Relaxed structures from a DFT study of tricarbonyl(2,3-dimethylbutadiene)ruthenium adsorbed on hydroxylated α-Al2O3(0001), with 15.3 bridging OH per nm²

They can include metastable forms and reference structures, such as a clean host or a free molecule. Learned potentials proposed many of the starting structures, and made any amorphous part.

A slab (Al49C9H31O87Ru), relaxed in r2SCAN+rVV10 with the first 35 atoms held:
177
Lattice="12.5758 0 0 -6.2879 10.891 0 0 0 28" pbc="T T F"
Al 0.001 0 5
Al 8.085 1.556 5
Al 3.594 3.112 5
Al -0.897 4.668 5
Al 7.187 6.224 5
Al 2.696 7.78 5
Al -1.796 9.335 5
O 11.002 0.59 5.137
O 1.299 1.069 5.137
O 3.871 1.453 5.137
O 6.511 2.146 5.137
O 9.383 2.625 5.137
O -0.621 3.009 5.137
O 2.019 3.702 5.137
O 4.892 4.181 5.137
O 7.464 4.565 5.137
O -2.472 5.258 5.137
O 0.401 5.737 5.137
O 2.972 6.121 5.137
O 5.612 6.814 5.137
O -4.091 7.293 5.137
O -1.519 7.677 5.137
O 1.121 8.369 5.137
O 3.994 8.848 5.137
O 6.565 9.233 5.137
O -3.37 9.925 5.137
O -0.498 10.404 5.137
O 2.074 10.789 5.137
Al 5.391 1.038 6.002
Al 0.899 2.594 6.002
Al 8.984 4.149 6.002
Al 4.492 5.705 6.002
Al 0.001 7.261 6.002
Al -4.49 8.817 6.002
Al 3.594 10.373 6.002
Al 2.694 0.521 6.281
Al 10.781 2.075 6.281
Al 6.289 3.63 6.28
Al 1.797 5.187 6.282
Al -2.694 6.742 6.28
Al 5.39 8.299 6.281
Al 0.9 9.854 6.281
O 4.275 0.067 7.28
O 6.79 0.558 7.276
O 9.6 0.931 7.279
O -0.217 1.623 7.28
O 2.297 2.117 7.277
O 5.108 2.489 7.278
O 7.87 3.175 7.281
O 10.382 3.672 7.278
O 0.614 4.048 7.279
O 3.378 4.733 7.281
O 5.89 5.225 7.276
O 8.698 5.6 7.279
O -1.116 6.291 7.283
O 1.398 6.783 7.279
O 4.208 7.156 7.279
O 6.97 7.844 7.279
O -3.093 8.338 7.28
O -0.286 8.711 7.28
O 2.48 9.399 7.28
O 4.995 9.893 7.28
O -4.775 10.267 7.28
Al 7.184 6.221 8.144
Al -1.798 9.338 8.146
Al 0.002 0.003 8.158
Al 8.089 1.55 8.15
Al 3.594 3.11 8.155
Al -0.896 4.667 8.153
Al 2.697 7.778 8.151
Al 5.389 1.041 8.608
Al 0.896 2.599 8.614
Al 8.982 4.143 8.61
Al 4.485 5.702 8.611
Al -0.004 7.264 8.613
Al -4.494 8.82 8.609
Al 3.599 10.371 8.614
O 8.366 0.117 9.463
O 11.195 0.469 9.47
O 1.111 0.966 9.46
O 3.872 1.685 9.457
O 6.7 2.026 9.466
O 9.204 2.515 9.466
O -0.622 3.239 9.464
O 2.204 3.598 9.466
O 4.708 4.075 9.468
O 7.458 4.777 9.46
O -2.292 5.148 9.466
O 0.207 5.639 9.47
O 2.969 6.346 9.464
O 5.791 6.692 9.467
O 8.291 7.185 9.466
O -1.531 7.907 9.472
O 1.303 8.259 9.468
O 3.811 8.741 9.468
O 6.571 9.442 9.472
O -3.19 9.822 9.472
O -0.677 10.298 9.457
Al 2.697 0.553 10.391
Al 10.796 2.067 10.386
Al 6.289 3.608 10.388
Al 1.793 5.189 10.393
Al -2.706 6.744 10.373
Al 5.394 8.29 10.392
Al 0.906 9.851 10.387
Al 0.009 0.001 10.736
Al 8.076 1.568 10.721
Al 3.576 3.146 10.733
Al -0.929 4.701 10.728
Al 7.149 6.197 10.708
Al 2.675 7.798 10.721
Al -1.804 9.376 10.706
O 4.091 0.007 11.602
O 6.945 0.439 11.606
H 4.837 0.63 11.634
O 9.617 1.092 11.568
O -0.41 1.54 11.614
O 2.428 2.034 11.579
H 0.353 2.144 11.635
O 5.115 2.641 11.564
O 7.67 3.086 11.626
O -2.045 3.557 11.613
H 8.428 3.693 11.645
O 0.61 4.231 11.573
O 3.169 4.665 11.63
O 6.034 5.08 11.611
O 8.707 5.778 11.553
O -1.351 6.238 11.623
O 1.543 6.676 11.608
O 4.212 7.326 11.579
O 6.748 7.701 11.634
O -3.009 8.292 11.608
O -0.287 8.877 11.571
O 2.275 9.319 11.628
O 5.173 9.764 11.616
H 3.023 9.94 11.65
O -4.735 10.559 11.636
H 3.914 5.288 11.662
H -0.597 6.852 11.653
H 7.585 8.178 11.671
H -4.322 9.713 11.834
H 7.329 0.161 12.441
H 2.665 1.682 12.439
H -1.646 3.272 12.439
H 6.417 4.798 12.445
H 1.925 6.397 12.443
H 9.781 1.348 12.476
H 5.28 2.874 12.477
H 0.79 4.466 12.483
H 8.912 5.944 12.473
H 4.346 7.636 12.476
H -2.681 8.005 12.465
H -0.123 9.14 12.476
H 5.53 9.508 12.473
H 0.251 0.62 13.815
H -2.885 10.333 13.77
H 7.719 7.117 13.948
H 5.892 7.81 13.995
C -4.237 7.675 14.641
C 5.825 8.639 14.691
C -4.362 9.11 14.7
C 6.882 9.621 14.724
C 0.284 0.192 14.823
H -3.238 7.271 14.787
C -3.152 9.99 14.777
H 4.82 9.009 14.87
H -2.304 9.433 15.179
H 11.88 0.341 15.281
H 1.022 0.743 15.404
H -3.307 10.869 15.403
Ru 7.13 8.188 16.403
C 6.457 6.427 16.719
O 6.05 5.362 16.828
C -3.941 8.161 17.582
C 6.043 9.168 17.634
O -3.01 8.144 18.249
O 5.369 9.775 18.334

A slab (Al49C9H31O87Ru), relaxed in r2SCAN+rVV10 with the first 35 atoms held:
177
Lattice="12.5758 0 0 -6.2879 10.891 0 0 0 28" pbc="T T F"
Al 0.001 0 5
Al 8.085 1.556 5
Al 3.594 3.112 5
Al -0.897 4.668 5
Al 7.187 6.224 5
Al 2.696 7.78 5
Al -1.796 9.335 5
O 11.002 0.59 5.137
O 1.299 1.069 5.137
O 3.871 1.453 5.137
O 6.511 2.146 5.137
O 9.383 2.625 5.137
O -0.621 3.009 5.137
O 2.019 3.702 5.137
O 4.892 4.181 5.137
O 7.464 4.565 5.137
O -2.472 5.258 5.137
O 0.401 5.737 5.137
O 2.972 6.121 5.137
O 5.612 6.814 5.137
O -4.091 7.293 5.137
O -1.519 7.677 5.137
O 1.121 8.369 5.137
O 3.994 8.848 5.137
O 6.565 9.233 5.137
O -3.37 9.925 5.137
O -0.498 10.404 5.137
O 2.074 10.789 5.137
Al 5.391 1.038 6.002
Al 0.899 2.594 6.002
Al 8.984 4.149 6.002
Al 4.492 5.705 6.002
Al 0.001 7.261 6.002
Al -4.49 8.817 6.002
Al 3.594 10.373 6.002
Al 2.696 0.519 6.281
Al 10.78 2.075 6.281
Al 6.288 3.631 6.281
Al 1.797 5.187 6.281
Al -2.694 6.743 6.281
Al 5.39 8.299 6.281
Al 0.899 9.854 6.28
O 4.275 0.066 7.281
O 6.789 0.56 7.278
O 9.598 0.933 7.278
O -0.216 1.621 7.281
O 2.298 2.115 7.278
O 5.107 2.489 7.279
O 7.868 3.177 7.282
O 10.381 3.671 7.279
O 0.614 4.045 7.279
O 3.378 4.733 7.279
O 5.891 5.226 7.278
O 8.699 5.6 7.28
O -1.115 6.288 7.281
O 1.398 6.783 7.278
O 4.208 7.156 7.279
O 6.971 7.845 7.28
O -3.092 8.338 7.278
O -0.284 8.712 7.279
O 2.478 9.4 7.28
O 4.992 9.895 7.278
O -4.775 10.268 7.279
Al 8.086 1.554 8.148
Al 3.594 3.111 8.15
Al -0.896 4.666 8.151
Al 7.186 6.223 8.15
Al 2.696 7.777 8.151
Al -1.796 9.334 8.151
Al -6.286 10.89 8.153
Al 5.386 1.038 8.612
Al 0.897 2.593 8.612
Al 8.98 4.151 8.61
Al 4.489 5.707 8.612
Al -0.002 7.261 8.611
Al -4.494 8.819 8.612
Al 3.592 10.372 8.611
O 8.361 0.121 9.461
O 11.185 0.477 9.468
O 1.111 0.961 9.464
O 3.87 1.677 9.465
O 6.692 2.033 9.474
O 9.197 2.52 9.466
O -0.622 3.233 9.464
O 2.203 3.592 9.463
O 4.705 4.077 9.467
O 7.461 4.788 9.467
O -2.289 5.145 9.469
O 0.213 5.633 9.468
O 2.967 6.342 9.46
O 5.799 6.702 9.464
O 8.299 7.189 9.466
O -1.52 7.9 9.463
O 1.304 8.256 9.468
O 3.805 8.742 9.464
O 6.563 9.454 9.466
O -3.186 9.813 9.469
O -0.683 10.3 9.465
Al 2.695 0.517 10.392
Al 10.783 2.073 10.384
Al 6.285 3.631 10.389
Al 1.798 5.184 10.388
Al -2.692 6.743 10.384
Al 5.389 8.297 10.39
Al 0.9 9.851 10.382
Al 12.555 0.018 10.726
Al 8.065 1.572 10.716
Al 3.569 3.127 10.72
Al -0.92 4.689 10.723
Al 7.165 6.247 10.72
Al 2.673 7.798 10.723
Al -1.818 9.359 10.723
O 4.218 7.322 11.547
O 6.947 0.441 11.616
O 9.605 1.101 11.567
O -0.423 1.543 11.628
O 2.432 2 11.587
H 0.337 2.151 11.645
O 5.11 2.663 11.586
O 7.673 3.103 11.62
O -2.044 3.554 11.615
H 8.429 3.717 11.609
O 0.619 4.213 11.571
O 3.17 4.647 11.632
O 6.033 5.117 11.606
H 3.921 5.266 11.643
O 8.707 5.766 11.565
O -1.322 6.21 11.63
O 1.554 6.664 11.615
O 6.764 7.763 11.634
O -2.941 8.222 11.611
O -0.276 8.879 11.567
O 2.272 9.322 11.626
O 5.136 9.78 11.606
H 3.035 9.925 11.646
O -4.769 10.432 11.572
O -2.222 10.875 11.629
H 4.809 0.609 11.67
H -0.568 6.824 11.651
H 7.513 8.383 11.656
H 7.373 0.124 12.416
H -1.628 3.258 12.429
H 1.956 6.389 12.442
H -2.538 7.938 12.435
H 5.504 9.488 12.443
H 9.783 1.354 12.472
H 2.762 1.747 12.451
H 5.226 2.975 12.485
H 0.786 4.483 12.473
H 6.398 4.856 12.454
H 8.878 6.04 12.466
H 4.393 7.478 12.474
H -0.108 9.14 12.472
H -4.59 10.687 12.477
H 7.29 2.161 13.74
H 7.891 4.104 13.738
O 4.156 6.298 14.359
O 3.213 1.776 14.483
H 7.587 5.691 14.489
H 6.511 0.875 14.675
C 7.23 1.695 14.724
C 7.938 4.672 14.667
C 4.457 5.335 14.905
H 8.207 1.255 14.955
C 3.868 2.575 14.987
H 8.994 4.741 14.954
C 6.849 2.648 15.817
C 7.167 4.038 15.784
Ru 4.957 3.811 15.946
H 6.777 5.905 16.774
H 5.709 1.187 16.907
C 6.081 2.205 16.948
C 6.671 4.831 16.876
C 3.769 4.119 17.41
H 6.34 2.539 17.946
H 6.77 4.476 17.895
O 3.104 4.292 18.325

A slab (Al49C9H31O87Ru), relaxed in r2SCAN+rVV10 with the first 35 atoms held:
177
Lattice="12.5758 0 0 -6.2879 10.891 0 0 0 28" pbc="T T F"
Al 0.001 0 5
Al 8.085 1.556 5
Al 3.594 3.112 5
Al -0.897 4.668 5
Al 7.187 6.224 5
Al 2.696 7.78 5
Al -1.796 9.335 5
O 11.002 0.59 5.137
O 1.299 1.069 5.137
O 3.871 1.453 5.137
O 6.511 2.146 5.137
O 9.383 2.625 5.137
O -0.621 3.009 5.137
O 2.019 3.702 5.137
O 4.892 4.181 5.137
O 7.464 4.565 5.137
O -2.472 5.258 5.137
O 0.401 5.737 5.137
O 2.972 6.121 5.137
O 5.612 6.814 5.137
O -4.091 7.293 5.137
O -1.519 7.677 5.137
O 1.121 8.369 5.137
O 3.994 8.848 5.137
O 6.565 9.233 5.137
O -3.37 9.925 5.137
O -0.498 10.404 5.137
O 2.074 10.789 5.137
Al 5.391 1.038 6.002
Al 0.899 2.594 6.002
Al 8.984 4.149 6.002
Al 4.492 5.705 6.002
Al 0.001 7.261 6.002
Al -4.49 8.817 6.002
Al 3.594 10.373 6.002
Al 2.696 0.519 6.281
Al 10.78 2.075 6.281
Al 6.289 3.631 6.281
Al 1.797 5.187 6.281
Al -2.694 6.743 6.281
Al 5.391 8.299 6.281
Al 0.899 9.854 6.281
O 4.275 0.066 7.281
O 6.788 0.56 7.277
O 9.598 0.933 7.278
O -0.216 1.622 7.281
O 2.298 2.115 7.279
O 5.106 2.489 7.279
O 7.868 3.177 7.281
O 10.382 3.671 7.279
O 0.615 4.045 7.28
O 3.377 4.733 7.281
O 5.891 5.227 7.278
O 8.7 5.601 7.279
O -1.114 6.289 7.281
O 1.399 6.782 7.278
O 4.208 7.156 7.279
O 6.971 7.845 7.281
O -3.092 8.339 7.278
O -0.283 8.712 7.279
O 2.479 9.4 7.279
O 4.993 9.895 7.278
O -4.774 10.268 7.279
Al 2.696 7.778 8.149
Al 0.002 -0.001 8.151
Al 8.086 1.554 8.15
Al 3.594 3.111 8.151
Al -0.897 4.667 8.153
Al 7.188 6.223 8.151
Al -1.795 9.334 8.151
Al 5.388 1.039 8.611
Al 0.896 2.595 8.612
Al 8.981 4.15 8.612
Al 4.49 5.707 8.612
Al -0.003 7.262 8.612
Al -4.493 8.818 8.612
Al 3.592 10.374 8.611
O 8.358 0.12 9.458
O 11.188 0.478 9.467
O 1.113 0.966 9.467
O 3.87 1.678 9.466
O 6.693 2.035 9.469
O 9.196 2.519 9.466
O -0.623 3.233 9.466
O 2.203 3.591 9.468
O 4.706 4.077 9.467
O 7.462 4.789 9.465
O -2.289 5.146 9.47
O 0.214 5.633 9.469
O 2.971 6.344 9.464
O 5.798 6.702 9.467
O 8.3 7.189 9.467
O -1.522 7.9 9.463
O 1.306 8.256 9.466
O 3.81 8.743 9.464
O 6.565 9.457 9.465
O -3.187 9.814 9.47
O -0.685 10.3 9.464
Al 2.696 0.519 10.387
Al 10.781 2.075 10.389
Al 6.29 3.631 10.387
Al 1.797 5.186 10.388
Al -2.693 6.742 10.389
Al 5.393 8.298 10.387
Al 0.898 9.853 10.384
Al 12.555 0.022 10.723
Al 8.064 1.573 10.721
Al 3.571 3.133 10.722
Al -0.921 4.688 10.726
Al 7.166 6.246 10.722
Al 2.677 7.797 10.719
Al -1.816 9.355 10.723
O 6.936 0.445 11.602
H 4.83 0.607 11.627
O 9.607 1.097 11.553
O -0.423 1.542 11.63
O 2.446 2.001 11.61
O 5.111 2.659 11.578
O 7.666 3.1 11.625
O -2.049 3.556 11.609
H 8.423 3.711 11.641
O 0.622 4.214 11.57
O 3.171 4.654 11.628
O 6.04 5.113 11.61
H 3.924 5.27 11.647
O 8.705 5.77 11.571
O -1.321 6.211 11.63
O 1.553 6.671 11.617
O 4.218 7.322 11.565
O 6.764 7.766 11.628
O -2.94 8.226 11.614
O -0.274 8.883 11.565
O 2.283 9.326 11.613
O 5.142 9.78 11.613
H 3.032 9.946 11.61
O -4.767 10.437 11.57
O -2.213 10.883 11.626
H 0.328 2.158 11.653
H -0.568 6.827 11.652
H 7.517 8.381 11.654
H 7.303 0.159 12.444
H 2.837 1.721 12.44
H -1.674 3.264 12.442
H 6.431 4.842 12.443
H 1.955 6.374 12.438
H -2.541 7.939 12.439
H 5.538 9.491 12.439
H 9.781 1.264 12.479
H 5.257 2.947 12.479
H 0.787 4.469 12.477
H 8.87 6.032 12.476
H 4.401 7.552 12.476
H -0.099 9.111 12.479
H -4.609 10.7 12.476
H 7.505 2.495 13.923
H 1.497 8.842 13.916
H 3.017 10.123 13.895
H 4.854 0.25 13.975
C 9.129 0 14.639
C 0.779 9.154 14.667
C 7.815 0.58 14.78
H 9.969 0.672 14.794
H -0.026 8.446 14.843
C 0.435 10.55 14.798
C 7.639 2.061 14.921
C 5.295 0.083 14.965
H 8.535 2.51 15.355
H -1.569 10.181 15.444
H 6.786 2.334 15.541
H 5.185 0.992 15.554
Ru 1.867 9.987 16.39
O 3.824 7.65 16.578
C 3.09 8.529 16.561
C 8.961 0.326 17.612
C 0.535 9.44 17.651
O 9.459 1.09 18.304
O -0.292 9.106 18.37

A slab (Al49C9H31O87Ru), relaxed in r2SCAN+rVV10 with the first 35 atoms held:
177
Lattice="12.5758 0 0 -6.2879 10.891 0 0 0 28" pbc="T T F"
Al 0.001 0 5
Al 8.085 1.556 5
Al 3.594 3.112 5
Al -0.897 4.668 5
Al 7.187 6.224 5
Al 2.696 7.78 5
Al -1.796 9.335 5
O 11.002 0.59 5.137
O 1.299 1.069 5.137
O 3.871 1.453 5.137
O 6.511 2.146 5.137
O 9.383 2.625 5.137
O -0.621 3.009 5.137
O 2.019 3.702 5.137
O 4.892 4.181 5.137
O 7.464 4.565 5.137
O -2.472 5.258 5.137
O 0.401 5.737 5.137
O 2.972 6.121 5.137
O 5.612 6.814 5.137
O -4.091 7.293 5.137
O -1.519 7.677 5.137
O 1.121 8.369 5.137
O 3.994 8.848 5.137
O 6.565 9.233 5.137
O -3.37 9.925 5.137
O -0.498 10.404 5.137
O 2.074 10.789 5.137
Al 5.391 1.038 6.002
Al 0.899 2.594 6.002
Al 8.984 4.149 6.002
Al 4.492 5.705 6.002
Al 0.001 7.261 6.002
Al -4.49 8.817 6.002
Al 3.594 10.373 6.002
Al 2.696 0.52 6.281
Al 10.78 2.075 6.28
Al 6.289 3.631 6.281
Al 1.797 5.187 6.281
Al -2.694 6.742 6.281
Al 5.39 8.298 6.281
Al 0.899 9.854 6.28
O 4.275 0.065 7.282
O 6.789 0.559 7.278
O 9.598 0.933 7.278
O -0.216 1.621 7.279
O 2.298 2.115 7.277
O 5.106 2.488 7.279
O 7.868 3.177 7.281
O 10.381 3.671 7.277
O 0.615 4.045 7.279
O 3.377 4.733 7.28
O 5.89 5.227 7.278
O 8.699 5.601 7.279
O -1.115 6.289 7.281
O 1.399 6.782 7.279
O 4.208 7.156 7.279
O 6.971 7.845 7.281
O -3.092 8.339 7.279
O -0.283 8.712 7.279
O 2.479 9.4 7.281
O 4.993 9.894 7.278
O -4.774 10.268 7.279
Al 0.002 0 8.148
Al -1.795 9.333 8.15
Al 8.086 1.554 8.151
Al 3.594 3.111 8.151
Al -0.898 4.666 8.152
Al 7.187 6.222 8.152
Al 2.697 7.777 8.152
Al 5.388 1.039 8.61
Al 0.895 2.597 8.611
Al 8.98 4.15 8.612
Al 4.489 5.705 8.613
Al -0.002 7.26 8.612
Al -4.494 8.816 8.612
Al 3.591 10.372 8.611
O 8.362 0.12 9.462
O 11.185 0.477 9.465
O 1.112 0.967 9.463
O 3.868 1.674 9.465
O 6.695 2.032 9.467
O 9.197 2.521 9.467
O -0.626 3.231 9.46
O 2.205 3.589 9.467
O 4.704 4.074 9.464
O 7.461 4.788 9.463
O -2.289 5.145 9.469
O 0.213 5.631 9.467
O 2.97 6.343 9.466
O 5.798 6.704 9.465
O 8.299 7.189 9.469
O -1.521 7.901 9.464
O 1.305 8.257 9.468
O 3.807 8.743 9.467
O 6.564 9.456 9.464
O -3.189 9.812 9.474
O -0.684 10.299 9.466
Al 2.691 0.519 10.384
Al 10.781 2.074 10.387
Al 6.289 3.629 10.39
Al 1.797 5.184 10.39
Al -2.694 6.741 10.387
Al 5.391 8.295 10.387
Al 0.903 9.853 10.383
Al 12.55 0.018 10.714
Al 8.064 1.579 10.722
Al 3.573 3.133 10.722
Al -0.921 4.686 10.725
Al 7.164 6.241 10.725
Al 2.673 7.797 10.725
Al -1.815 9.353 10.719
O 6.943 0.441 11.609
H 4.825 0.621 11.609
O 9.604 1.099 11.569
O -0.424 1.536 11.624
O 2.452 1.998 11.618
O 5.114 2.649 11.566
O 7.658 3.095 11.629
O -2.039 3.552 11.616
O 0.624 4.208 11.553
O 3.17 4.65 11.634
O 6.027 5.114 11.591
O 8.707 5.768 11.567
O -1.321 6.21 11.629
O 1.545 6.667 11.609
H -0.56 6.816 11.647
O 4.215 7.322 11.568
O 6.763 7.763 11.633
O -2.935 8.226 11.622
O -0.274 8.879 11.567
O 2.273 9.32 11.63
O 5.141 9.777 11.608
O -4.774 10.445 11.576
O -2.208 10.884 11.622
H 0.324 2.157 11.653
H 8.404 3.717 11.66
H 3.926 5.263 11.655
H 7.517 8.377 11.662
H 3.028 9.933 11.651
H 7.356 0.145 12.425
H 2.864 1.728 12.445
H -1.636 3.271 12.442
H 1.925 6.372 12.44
H -2.518 7.913 12.428
H 5.541 9.489 12.432
H 9.774 1.369 12.471
H 5.293 2.929 12.464
H 0.798 4.375 12.478
H 6.335 4.861 12.464
H 8.871 6.009 12.478
H 4.385 7.572 12.476
H -0.088 9.123 12.472
H -4.666 10.791 12.461
H 5.128 0.078 13.749
H -3.084 10.258 13.735
O 0.771 2.92 14.367
O 5.198 4.084 14.401
H -4.637 10.238 14.613
C 5.609 0.18 14.721
H 6.366 0.963 14.651
C -3.56 10.083 14.702
C 1.739 2.654 14.921
C 4.44 3.414 14.948
H -3.419 9.026 14.953
H -0.157 10.135 14.952
C 3.286 0.036 15.807
C 4.64 0.485 15.824
Ru 3.305 2.261 15.951
H 1.402 0.256 16.817
C 2.462 0.464 16.905
C 5.023 1.302 16.942
H 6 1.767 16.885
C 2.917 3.433 17.409
H 2.838 0.409 17.92
H 4.725 1.024 17.946
O 2.707 4.093 18.32

The free adsorbate (C9H10O3Ru), relaxed in r2SCAN+rVV10:
23
C9H10O3Ru
Ru -0.301 -0.832 0.893
C -1.609 -0.385 -0.821
C -0.553 0.592 -0.783
C -0.86 2.056 -0.669
C 0.777 0.081 -0.81
C 1.988 0.959 -0.722
C 0.905 -1.35 -0.875
H -2.613 -0.013 -0.648
H -1.56 -1.209 -1.522
H -0.862 2.508 -1.665
H -1.85 2.206 -0.24
H -0.136 2.596 -0.06
H 1.829 1.847 -0.113
H 2.275 1.288 -1.726
H 2.831 0.404 -0.31
H 1.905 -1.748 -0.744
H 0.29 -1.921 -1.56
C -1.389 0.139 2.129
O -2.06 0.74 2.838
C 1.202 -0.85 2.074
O 2.128 -0.856 2.749
C -0.968 -2.594 1.224
O -1.37 -3.657 1.36
